Relaxed structures from a DFT study of Ti(NEt2)4 adsorbed on bare C54-TiSi2(001)

They can include metastable forms and reference structures, such as a clean host or a free molecule. Learned potentials proposed many of the starting structures, and made any amorphous part.

A slab (16 C, 40 H, 4 N, 64 Si and 33 Ti atoms), relaxed in optB88-vdW with the first 48 atoms held:
157
Lattice="12.6778 0 0 -1.7814 12.6219 0 0 0 30.312" pbc="T T F"
Si 5.014 0.257 5.052
Ti 2.265 0.789 5.052
Si 12.195 1.321 5.052
Si 9.545 1.835 5.052
Ti 6.797 2.366 5.052
Si 4.05 2.899 5.052
Si 1.398 3.412 5.052
Ti 11.329 3.945 5.052
Si 8.581 4.476 5.052
Si 5.93 4.99 5.052
Ti 3.183 5.522 5.052
Si 0.434 6.054 5.052
Si 10.462 6.568 5.052
Ti 7.714 7.1 5.052
Si 4.966 7.632 5.052
Si 2.316 8.146 5.052
Ti -0.433 8.677 5.052
Si 9.498 9.21 5.052
Si 6.847 9.723 5.052
Ti 4.099 10.256 5.052
Si 1.351 10.787 5.052
Si -1.299 11.3 5.052
Ti 8.631 11.833 5.052
Si 5.883 12.365 5.052
Ti 0 0 7.201
Si 9.93 0.532 7.201
Si 7.279 1.046 7.201
Ti 4.532 1.578 7.201
Si 1.783 2.11 7.201
Si 11.811 2.623 7.201
Ti 9.063 3.156 7.201
Si 6.315 3.688 7.201
Si 3.665 4.201 7.201
Ti 0.916 4.733 7.201
Si 10.847 5.265 7.201
Si 8.196 5.779 7.201
Ti 5.448 6.311 7.201
Si 2.701 6.843 7.201
Si 0.049 7.357 7.201
Ti 9.98 7.889 7.201
Si 7.231 8.421 7.201
Si 4.581 8.934 7.201
Ti 1.834 9.466 7.201
Si -0.914 9.999 7.201
Si 9.113 10.512 7.201
Ti 6.364 11.045 7.201
Si 3.617 11.576 7.201
Si 0.966 12.089 7.201
Ti 2.726 3.155 9.331
Ti -0.887 6.31 9.323
Si 6.361 7.388 9.35
Ti 8.171 9.469 9.338
Si 9.985 11.547 9.35
Ti 4.556 12.62 9.325
Si 3.574 0.591 9.379
Si 0.908 1.082 9.367
Ti 10.871 1.583 9.438
Si 8.169 2.064 9.357
Si 5.48 2.567 9.374
Si -0.03 3.734 9.395
Si 9.971 4.239 9.369
Ti 7.254 4.735 9.434
Si 4.537 5.242 9.355
Si 1.869 5.719 9.373
Si 9.04 6.894 9.406
Ti 3.639 7.887 9.449
Si 0.921 8.399 9.354
Si 10.924 8.879 9.384
Si 5.416 10.058 9.377
Si 2.744 10.542 9.353
Ti 0.026 11.043 9.432
Si 7.307 12.039 9.397
Si 11.396 0.035 11.484
Ti 8.67 0.746 11.526
Ti 0.379 2.401 11.532
Si 10.333 3.112 11.504
Si 7.771 3.186 11.473
Ti 5.092 3.903 11.467
Si -0.413 5.123 11.548
Ti 9.465 5.579 11.539
Si 4.205 6.349 11.526
Si 6.748 6.29 11.496
Ti 1.486 7.062 11.462
Ti 5.803 8.725 11.47
Si 3.088 9.434 11.517
Si 0.551 9.509 11.52
Ti 10.514 10.207 11.48
Ti 2.18 11.873 11.474
Si -0.52 12.554 11.502
Si 5.855 1.165 11.562
Si 3.19 1.993 11.586
Si 2.292 4.362 11.569
Si 11.385 7.521 11.557
Si 8.566 8.318 11.62
Si 7.73 10.655 11.6
Si 4.972 11.417 11.569
H 7.947 0.99 13.666
H 0.485 1.72 13.692
H 8.795 4.748 13.696
H 9.759 6.291 13.7
H 9.718 0.808 13.989
H -0.047 3.418 13.973
C 9.286 5.508 14.345
H -0.581 5.671 14.326
H 6.007 1.893 14.447
H 6.561 3.58 14.394
C 8.729 0.886 14.471
C 0.275 2.496 14.485
H 2.317 3.222 14.528
H 7.41 6.593 14.52
H 6.76 11.349 14.538
H 9.844 11.994 14.572
H -1.094 12.317 14.692
C 6.305 2.748 15.067
N 10.323 4.845 15.121
C 1.598 2.762 15.216
C 8.19 6.185 15.177
H 10.869 7.66 15.174
C 6.647 12.203 15.218
N 11.859 2.042 15.325
N 8.74 2.088 15.29
C 11.569 5.596 15.298
C 10.66 12.207 15.276
H 2.046 1.837 15.598
H 5.621 12.184 15.608
H 5.436 3.044 15.67
H 8.598 7.004 15.78
Ti 10.301 3.069 15.869
H 7.73 5.457 15.857
C 11.423 7.011 15.866
H 10.785 11.337 15.935
C 7.486 2.407 15.982
H -0.447 5.007 15.956
H -0.261 7.456 16.004
C 12.136 0.834 16.112
H 1.433 3.441 16.064
H 7.342 12.073 16.058
H 7.687 3.265 16.643
H 11.252 0.628 16.732
H 7.187 1.578 16.651
H 0.287 1.008 16.822
H 10.902 7.012 16.832
N 10.259 3.139 17.806
H 9.371 1.257 17.888
H 11.057 5.057 17.92
H 0.246 3.447 18.466
C 9.774 2.002 18.59
C 10.887 4.203 18.587
H 10.605 1.5 19.12
H 7.847 2.872 19.114
C -0.457 3.802 19.231
H 10.2 4.572 19.369
C 8.678 2.352 19.605
H -0.007 4.66 19.746
H 12.093 3.001 19.969
H 8.289 1.435 20.065
H 9.053 2.992 20.41

The free adsorbate (16 C, 40 H, 4 N and 1 Ti atoms), relaxed in rev-vdW-DF2:
61
pbc="F F F"
Ti -0.09 -0.034 -0.025
C 3.087 1.043 -2.161
C 1.671 1.574 -1.911
N 0.668 0.534 -1.715
C 0.369 -0.268 -2.899
C -0.268 0.512 -4.053
H 3.414 0.41 -1.322
H 3.798 1.877 -2.262
H 3.146 0.444 -3.081
H 1.384 2.243 -2.747
H 1.688 2.208 -1.012
H -0.315 -1.081 -2.594
H 1.28 -0.779 -3.277
H -1.17 1.045 -3.719
H 0.425 1.255 -4.474
H -0.55 -0.174 -4.866
C -0.042 2.874 2.734
C 0.523 2.322 1.421
N 0.788 0.885 1.414
C 1.709 0.396 2.429
C 3.134 0.942 2.293
H 0.687 2.795 3.553
H -0.952 2.335 3.032
H -0.294 3.938 2.616
H 1.436 2.896 1.158
H -0.201 2.534 0.609
H 1.33 0.626 3.446
H 1.73 -0.702 2.357
H 3.171 2.033 2.428
H 3.543 0.71 1.298
H 3.791 0.491 3.051
C 1.88 -3.288 -1.098
C 1.614 -2.348 0.083
N 0.224 -1.915 0.218
C -0.704 -2.945 0.667
C -0.671 -3.168 2.183
H 1.305 -4.221 -1.013
H 2.946 -3.559 -1.138
H 1.608 -2.804 -2.046
H 2.246 -1.45 -0.036
H 1.961 -2.833 1.019
H -0.502 -3.904 0.153
H -1.719 -2.642 0.367
H 0.329 -3.474 2.524
H -1.38 -3.957 2.479
H -0.94 -2.241 2.712
C -3.769 -0.523 1.658
C -2.681 0.497 1.304
N -2.001 0.24 0.035
C -2.827 0.429 -1.153
C -3.077 1.9 -1.503
H -4.589 -0.524 0.926
H -4.204 -0.284 2.64
H -3.351 -1.539 1.704
H -3.125 1.514 1.318
H -1.919 0.484 2.099
H -2.33 -0.062 -2.005
H -3.797 -0.091 -1.037
H -3.698 1.987 -2.407
H -3.597 2.427 -0.69
H -2.12 2.411 -1.687

The free adsorbate (16 C, 40 H, 4 N and 1 Ti atoms), relaxed in vdW-DF2:
61
pbc="F F F"
Ti -0.086 -0.03 -0.039
C 3.194 0.911 -2.083
C 1.787 1.533 -1.922
N 0.703 0.543 -1.747
C 0.356 -0.213 -2.97
C -0.306 0.632 -4.084
H 3.45 0.313 -1.204
H 3.945 1.698 -2.193
H 3.256 0.266 -2.962
H 1.581 2.177 -2.788
H 1.795 2.188 -1.048
H -0.33 -1.019 -2.685
H 1.243 -0.712 -3.389
H -1.192 1.147 -3.708
H 0.379 1.383 -4.48
H -0.605 -0.014 -4.914
C -0.079 2.941 2.731
C 0.538 2.395 1.423
N 0.796 0.937 1.406
C 1.726 0.439 2.437
C 3.175 0.956 2.287
H 0.608 2.841 3.574
H -1.002 2.414 2.978
H -0.308 4.003 2.615
H 1.46 2.955 1.207
H -0.148 2.621 0.597
H 1.36 0.693 3.442
H 1.728 -0.651 2.379
H 3.234 2.041 2.402
H 3.576 0.696 1.305
H 3.815 0.507 3.052
C 1.883 -3.284 -1.194
C 1.656 -2.421 0.068
N 0.268 -1.932 0.235
C -0.679 -2.959 0.718
C -0.673 -3.117 2.256
H 1.235 -4.164 -1.199
H 2.919 -3.631 -1.233
H 1.678 -2.705 -2.095
H 2.328 -1.558 0.023
H 1.961 -2.995 0.957
H -0.456 -3.93 0.257
H -1.683 -2.68 0.391
H 0.318 -3.393 2.624
H -1.376 -3.897 2.566
H -0.964 -2.18 2.737
C -3.801 -0.587 1.672
C -2.719 0.46 1.318
N -2.031 0.226 0.027
C -2.887 0.399 -1.165
C -3.207 1.873 -1.503
H -4.626 -0.582 0.958
H -4.217 -0.367 2.659
H -3.375 -1.592 1.695
H -3.177 1.462 1.342
H -1.96 0.449 2.105
H -2.381 -0.057 -2.02
H -3.828 -0.155 -1.044
H -3.827 1.933 -2.401
H -3.748 2.363 -0.691
H -2.283 2.429 -1.683

The free adsorbate (16 C, 40 H, 4 N and 1 Ti atoms), relaxed in optB88-vdW:
61
pbc="F F F"
Ti -0.094 -0.045 -0.033
C 3.095 0.942 -2.183
C 1.701 1.529 -1.927
N 0.66 0.527 -1.723
C 0.318 -0.266 -2.904
C -0.313 0.539 -4.047
H 3.401 0.303 -1.345
H 3.835 1.745 -2.29
H 3.125 0.339 -3.098
H 1.436 2.202 -2.762
H 1.747 2.162 -1.032
H -0.386 -1.054 -2.59
H 1.202 -0.801 -3.296
H -1.187 1.102 -3.696
H 0.397 1.254 -4.477
H -0.633 -0.133 -4.853
C -0.102 2.895 2.673
C 0.511 2.335 1.384
N 0.779 0.895 1.398
C 1.685 0.418 2.434
C 3.118 0.947 2.299
H 0.594 2.821 3.516
H -1.019 2.358 2.939
H -0.349 3.955 2.54
H 1.429 2.905 1.149
H -0.183 2.538 0.549
H 1.3 0.672 3.438
H 1.697 -0.678 2.384
H 3.164 2.036 2.412
H 3.531 0.691 1.314
H 3.762 0.505 3.07
C 1.931 -3.237 -1.103
C 1.646 -2.341 0.108
N 0.25 -1.919 0.234
C -0.67 -2.959 0.687
C -0.675 -3.132 2.211
H 1.343 -4.161 -1.07
H 2.992 -3.519 -1.13
H 1.689 -2.713 -2.034
H 2.276 -1.441 0.032
H 1.975 -2.857 1.029
H -0.427 -3.926 0.213
H -1.68 -2.694 0.348
H 0.32 -3.399 2.587
H -1.372 -3.925 2.513
H -0.98 -2.198 2.699
C -3.768 -0.626 1.621
C -2.679 0.41 1.315
N -2.009 0.218 0.026
C -2.841 0.498 -1.143
C -3.007 1.995 -1.43
H -4.59 -0.583 0.898
H -4.194 -0.44 2.615
H -3.355 -1.64 1.607
H -3.118 1.423 1.386
H -1.913 0.352 2.101
H -2.387 0.015 -2.019
H -3.835 0.034 -1.029
H -3.641 2.156 -2.312
H -3.472 2.517 -0.586
H -2.027 2.452 -1.62

A slab (64 Si and 32 Ti atoms), relaxed in vdW-DF2 with the first 48 atoms held:
96
Lattice="12.8861 0 0 -1.8106 12.8293 0 0 0 30.81" pbc="T T F"
Si 5.096 0.261 5.135
Ti 2.303 0.802 5.135
Si 12.396 1.342 5.135
Si 9.702 1.865 5.135
Ti 6.909 2.405 5.135
Si 4.116 2.946 5.135
Si 1.421 3.468 5.135
Ti 11.515 4.009 5.135
Si 8.722 4.55 5.135
Si 6.028 5.072 5.135
Ti 3.235 5.613 5.135
Si 0.442 6.154 5.135
Si 10.634 6.676 5.135
Ti 7.841 7.217 5.135
Si 5.048 7.757 5.135
Si 2.354 8.28 5.135
Ti -0.44 8.82 5.135
Si 9.654 9.361 5.135
Si 6.959 9.883 5.135
Ti 4.166 10.424 5.135
Si 1.373 10.964 5.135
Si -1.321 11.486 5.135
Ti 8.773 12.027 5.135
Si 5.979 12.568 5.135
Ti 0 0 7.319
Si 10.093 0.541 7.319
Si 7.399 1.063 7.319
Ti 4.606 1.604 7.319
Si 1.813 2.144 7.319
Si 12.005 2.666 7.319
Ti 9.212 3.207 7.319
Si 6.419 3.749 7.319
Si 3.725 4.27 7.319
Ti 0.931 4.811 7.319
Si 11.025 5.352 7.319
Si 8.331 5.873 7.319
Ti 5.538 6.415 7.319
Si 2.745 6.956 7.319
Si 0.05 7.478 7.319
Ti 10.144 8.019 7.319
Si 7.35 8.559 7.319
Si 4.656 9.081 7.319
Ti 1.864 9.622 7.319
Si -0.929 10.163 7.319
Si 9.262 10.685 7.319
Ti 6.469 11.226 7.319
Si 3.677 11.766 7.319
Si 0.982 12.288 7.319
Si 0.856 1.113 9.435
Si 6.397 7.526 9.434
Si 3.764 0.509 9.5
Si 8.39 2.094 9.461
Si 5.418 2.699 9.477
Si -0.067 3.845 9.473
Si 10.116 4.222 9.546
Ti 7.357 4.823 9.521
Si 4.577 5.392 9.526
Si 1.949 5.807 9.519
Si 9.303 6.922 9.503
Si 1.045 8.509 9.462
Si 10.957 9.115 9.478
Si 5.475 10.259 9.473
Si 2.765 10.638 9.546
Ti 0.006 11.239 9.522
Si 10.112 11.807 9.526
Si 7.487 12.221 9.518
Ti 6.437 0.041 9.583
Ti 11.072 1.594 9.587
Ti 2.754 3.183 9.576
Ti -0.91 6.456 9.583
Ti 3.726 8.01 9.587
Ti 8.293 9.596 9.577
Si 7.053 2.711 11.375
Si -0.295 9.125 11.374
Si 2.024 0.404 11.467
Si 7.571 6.821 11.465
Ti 8.797 0.743 11.626
Ti 0.38 2.477 11.563
Ti 4.837 3.94 11.633
Ti 9.843 5.639 11.635
Ti 1.455 7.161 11.625
Ti 5.918 8.888 11.563
Ti 10.375 10.357 11.634
Ti 2.489 12.059 11.632
Si 12.245 0.103 11.745
Si 10.257 3.028 11.72
Si -0.329 4.949 11.699
Si 4.896 6.515 11.745
Si 2.923 9.451 11.72
Si 5.203 11.36 11.698
Si 2.144 4.663 11.772
Si 7.675 11.073 11.773
Si 6.307 0.65 12.524
Si 2.849 2.518 12.516
Si 11.848 7.065 12.525
Si 8.388 8.934 12.519
